Relaxed surfaces of InP (F-43m)

Miller indices refer to the conventional cell with roughly a = 5.9 Å. A slab's termination, or an adsorbate's site, needn't be the most stable one. Unless it was free, the lattice is the bulk crystal's, which may come from another functional.

A (110) slab (7 In and 7 P atoms), relaxed in r2SCAN:
14
Lattice="4.1767 0 0 0 5.9067 0 0 0 26.8701" pbc="T T F"
P 2.088 1.564 6.949
In 0 0.327 7.605
In 2.088 2.861 9.168
P 0 4.339 9.274
P 2.088 1.414 11.32
In 0 5.831 11.372
In 2.088 2.857 13.435
P 0 4.338 13.435
P 2.088 1.414 15.55
In 0 5.831 15.498
P 0 4.339 17.596
In 2.088 2.861 17.702
In 0 0.327 19.265
P 2.088 1.564 19.921

A (311) slab (18 In and 18 P atoms), relaxed in r2SCAN with the first 12 atoms held:
36
Lattice="7.2342 0 0 2.4114 7.9977 0 0 0 29.0328" pbc="T T F"
In 4.823 0.727 12.513
In 6.029 4.726 12.513
P 2.411 1.454 12.958
P 3.617 5.453 12.958
In 2.411 3.635 14.294
In 3.617 7.634 14.294
P 6.029 0.364 14.739
P 7.234 4.362 14.739
In 6.029 2.545 16.075
In 7.234 6.544 16.075
P 3.617 3.272 16.52
P 4.823 7.271 16.52
P 4.591 0.769 7.411
P 5.777 4.82 7.417
In 7.83 3.456 7.622
In 7.053 0.741 7.665
In 4.719 2.926 8.812
In 6.093 6.889 8.838
P 3.649 7.608 9.446
P 2.361 3.674 9.454
In 2.354 5.859 10.739
In 1.168 1.814 10.764
P 5.968 2.561 11.158
P 7.185 6.561 11.188
In 2.437 1.454 17.796
In 3.589 5.451 17.842
P 7.266 2.215 18.234
P 8.416 6.153 18.448
In 6.261 0.405 19.68
In 7.238 4.242 19.773
P 3.801 1.059 19.998
P 4.756 5.105 20.207
In 3.167 3.273 20.999
In 4.502 7.519 20.998
P 7.479 0.931 21.961
P 8.097 3.074 21.982

A (100) slab (10 In and 10 P atoms), relaxed in r2SCAN:
20
Lattice="5.9067 0 0 0 5.9067 0 0 0 29.1068" pbc="T T F"
In 0 0 8.288
P 1.677 1.677 8.546
P 4.229 4.23 8.546
In 2.953 0 10.111
In 0 2.953 10.11
P 4.435 1.473 11.602
P 1.472 4.434 11.602
In 0 0 13.084
In 2.953 2.953 13.07
P 1.481 1.477 14.553
P 4.426 4.43 14.553
In 2.953 0 16.036
In 0 2.953 16.023
P 4.435 1.48 17.505
P 1.472 4.426 17.505
In 0 0 18.997
In 2.953 2.953 18.996
P 1.677 1.277 20.561
P 4.229 4.63 20.561
In 0 2.953 20.819

A (331) slab (12 In and 12 P atoms), relaxed in r2SCAN with the first 10 atoms held:
24
Lattice="4.1767 0 0 2.0883 9.1029 0 0 0 29.5848" pbc="T T F"
In 4.177 0.958 11.574
P 4.177 5.749 12.59
In 2.088 4.312 12.929
P 0 0 13.945
In 4.177 7.666 14.284
P 2.088 3.354 15.301
In 4.177 1.916 15.639
P 4.177 6.707 16.656
In 2.088 5.27 16.994
P 4.177 0.958 18.011
P 2.088 1.52 6.999
In 4.177 0.492 7.91
P 4.177 4.83 8.365
In 2.088 3.419 8.754
P 2.088 8.092 9.956
In 4.177 6.599 10.114
P 2.088 2.408 11.234
In 4.177 8.62 18.292
P 2.088 4.256 19.376
In 4.177 2.825 19.772
P 4.177 7.674 20.784
In 2.088 6.247 20.9
In 2.088 0.827 21.935
P 4.177 2.165 22.277
